Relaxed surfaces of Ra3CdO4 (R-3c)

Miller indices refer to the conventional cell with roughly a = 8.3 Å, c = 17.0 Å. A slab's termination, or an adsorbate's site, needn't be the most stable one. Unless it was free, the lattice is the bulk crystal's, which may come from another functional.

A (0001) slab (8 Cd, 32 O and 24 Ra atoms), relaxed in r2SCAN with the first 30 atoms held:
64
Lattice="8.3203 0 0 0 14.4111 0 0 0 27.2521" pbc="T T F"
Cd 0 0 12.21
O 2.097 0 12.21
Ra 4.863 0 12.21
O 7.272 1.816 12.21
Ra 1.729 2.994 12.21
Ra 5.889 4.211 12.21
O 3.111 5.389 12.21
Ra 0.703 7.206 12.21
Cd 4.16 7.206 12.21
O 6.258 7.206 12.21
O 3.111 9.022 12.21
Ra 5.889 10.2 12.21
Ra 1.729 11.417 12.21
O 7.272 12.595 12.21
O 0 4.804 13.626
O 4.16 12.009 13.626
O 5.209 0.585 15.043
O 2.063 2.402 15.043
Cd 4.16 2.402 15.043
Ra 7.617 2.402 15.043
O 5.209 4.218 15.043
Ra 2.431 5.396 15.043
Ra 6.592 6.613 15.043
O 1.049 7.791 15.043
Cd 0 9.607 15.043
Ra 3.457 9.607 15.043
O 6.223 9.607 15.043
O 1.049 11.424 15.043
Ra 6.592 12.602 15.043
Ra 2.431 13.819 15.043
Cd 8.267 4.847 9.234
Cd 4.178 11.916 9.259
Ra 2.428 0.578 9.442
O 1.18 3.16 9.393
O 1.026 6.702 9.432
O 2.064 11.721 9.412
Ra 6.643 1.748 9.462
Ra 3.436 4.663 9.462
O 6.169 5.056 9.452
Ra 6.731 7.858 9.464
Ra 2.356 9.089 9.456
O 5.078 9.977 9.482
Ra 7.618 12.098 9.459
O 5.126 13.763 9.463
O 0.027 0.005 9.783
O 4.137 2.495 10.702
O 0.007 9.534 10.783
O 4.153 7.279 16.47
O 0.023 14.318 16.55
O 4.133 2.397 17.469
Ra 5.838 0.654 17.79
Ra 1.732 1.824 17.81
O 7.354 3.05 17.789
Ra 4.863 4.715 17.793
O 2.096 5.092 17.84
O 7.403 6.836 17.77
Ra 1.804 7.724 17.796
Ra 5.75 8.955 17.788
O 3.134 10.111 17.82
O 6.312 11.757 17.8
Ra 0.724 12.15 17.79
O 2.98 13.653 17.859
Cd 8.302 4.897 17.993
Cd 4.214 11.966 18.018

A (0001) slab (4 Cd, 16 O and 12 Ra atoms), relaxed in r2SCAN with the first 16 atoms held:
32
Lattice="8.3203 0 0 -4.1601 7.2056 0 0 0 25.8356" pbc="T T F"
O 5.209 0.585 10.793
Ra -0.703 2.402 10.793
O 2.063 2.402 10.793
Cd 4.16 2.402 10.793
O 5.209 4.218 10.793
Ra 2.431 5.396 10.793
Ra -1.729 6.613 10.793
O 0 0 12.21
Ra 5.889 0.592 13.626
Ra 1.729 1.81 13.626
O -1.049 2.987 13.626
Cd 0 4.804 13.626
O 2.097 4.804 13.626
Ra 4.863 4.804 13.626
O -1.049 6.62 13.626
O 4.16 2.402 15.043
Cd 0 0 7.74
O -1.037 1.861 7.943
O 3.067 5.377 7.943
O -2.03 7.173 7.943
Ra 1.611 3.005 8.026
Ra -2.363 4.308 8.026
Ra 0.752 7.098 8.026
O 0 4.804 9.015
O 0 4.804 15.972
O 6.244 0.186 16.314
O 1.199 1.705 16.314
O 5.037 5.315 16.314
Ra -1.747 3.038 16.417
Ra 2.402 4.173 16.417
Ra -0.655 7.199 16.417
Cd 0 0 16.542

A (01-15) slab (16 Cd, 64 O and 48 Ra atoms), relaxed in r2SCAN with the first 42 atoms held:
128
Lattice="13.9152 0 0 -4.9749 15.8795 0 0 0 28.2312" pbc="T T F"
Ra 2.812 7.789 12.069
Ra 0.325 15.728 12.069
O 3.453 2.181 12.572
O 6.921 2.168 12.578
O 10.39 2.156 12.585
O 0.965 10.12 12.572
O 4.434 10.108 12.578
O 7.902 10.096 12.585
Ra 8.543 4.488 13.087
Ra 6.056 12.428 13.087
Cd 2.199 0.689 13.347
Ra 1.165 3.988 13.347
O 0.338 6.627 13.347
Cd -0.289 8.629 13.347
Ra -1.322 11.928 13.347
O -2.149 14.567 13.347
Ra 8.736 0.189 13.607
Ra 6.249 8.129 13.607
O 0.318 1.198 14.122
O 6.063 5.16 14.109
O 8.904 7.149 14.116
O -2.17 9.138 14.122
O 3.575 13.1 14.109
O 6.417 15.089 14.116
Ra 11.559 6.169 14.625
Ra 9.072 14.109 14.625
Ra 5.215 2.37 14.884
Cd 4.182 5.67 14.884
O 3.554 7.671 14.884
Ra 2.728 10.31 14.884
Cd 1.694 13.609 14.884
O 1.067 15.611 14.884
Ra 11.753 1.87 15.144
Ra 9.265 9.81 15.144
O 9.906 4.202 15.647
O 7.418 12.142 15.647
O -0.541 4.19 15.653
O 2.927 4.178 15.659
O -3.028 12.13 15.653
O 0.44 12.117 15.659
Ra 1.081 6.51 16.162
Ra -1.407 14.449 16.162
O 7.002 0.702 8.37
Cd 5.246 1.691 8.605
Ra 12.543 1.819 8.558
Ra 10.032 9.724 8.567
Cd 2.249 9.609 8.678
O 1.964 11.551 8.758
Ra 1.088 14.217 8.849
O 4.195 3.423 8.942
Ra 3.507 5.903 8.89
Ra 10.091 5.821 9.238
Ra 7.615 13.773 9.21
O 10.789 3.419 9.267
O 8.325 11.342 9.335
O 1.734 7.821 9.353
O 10.94 0.131 9.573
O 8.411 8.091 9.556
O 0.348 0.064 9.677
O 4.001 0.084 9.689
O -2.07 8.12 9.74
Ra 8.61 1.993 10.069
Ra 2.134 2.149 10.079
Cd 6.976 6.622 10.087
Ra -0.509 10.427 10.182
Cd 4.555 14.594 10.185
Ra 6.185 10.006 10.283
O 7.842 4.757 10.417
O 5.431 12.669 10.433
Ra -0.28 6.13 10.609
O 5.062 7.282 10.558
Ra -2.726 14.092 10.573
O -0.324 3.205 10.859
O -2.827 11.099 10.938
O -0.113 13.001 11.024
O 2.482 5.214 11.101
O 2.693 14.828 11.08
Cd 11.511 3.566 11.427
Ra 5.211 3.987 11.532
Cd 9.043 11.562 11.48
Ra 2.694 12.069 11.524
O 11.075 5.687 11.796
Ra 12.587 0.374 11.943
O 8.567 13.63 11.913
Ra 10.116 8.315 11.953
Ra 7.708 5.985 16.288
O 6.754 8.608 16.318
Ra 5.205 13.923 16.278
O 9.22 0.671 16.436
Ra 1.169 2.371 16.699
Ra -1.288 10.169 16.707
Cd 8.784 2.792 16.804
Cd 6.278 10.676 16.751
O 3.898 1.144 17.13
O -1.288 7.41 17.151
O 1.518 9.236 17.207
O 4.232 11.139 17.293
O 6.704 3.153 17.373
Ra 6.66 0.228 17.622
Ra 4.132 8.146 17.658
O -3.656 14.956 17.673
O 12.453 1.602 17.814
O 9.889 9.569 17.798
Ra 9.135 12.232 17.948
Cd 10.766 7.644 18.046
Ra 1.915 11.811 18.049
Cd 8.345 15.615 18.144
Ra 4.246 4.209 18.153
Ra 11.686 4.365 18.162
O 2.379 6.274 18.542
O 3.475 14.118 18.491
O 6.033 6.294 18.554
O 9.355 6.228 18.658
O 6.91 14.147 18.675
O 6.996 10.896 18.896
O -0.329 14.417 18.879
Ra 10.204 0.537 18.993
O 9.507 2.94 18.964
Ra 7.706 8.465 19.021
Ra 2.874 0.455 19.341
O 2.186 2.935 19.289
Ra 0.318 8.021 19.382
O -0.559 10.687 19.473
Cd 1.134 4.668 19.627
Cd -0.843 12.629 19.553
Ra 7.752 4.54 19.673
Ra 5.288 12.513 19.665
O -0.622 5.657 19.861
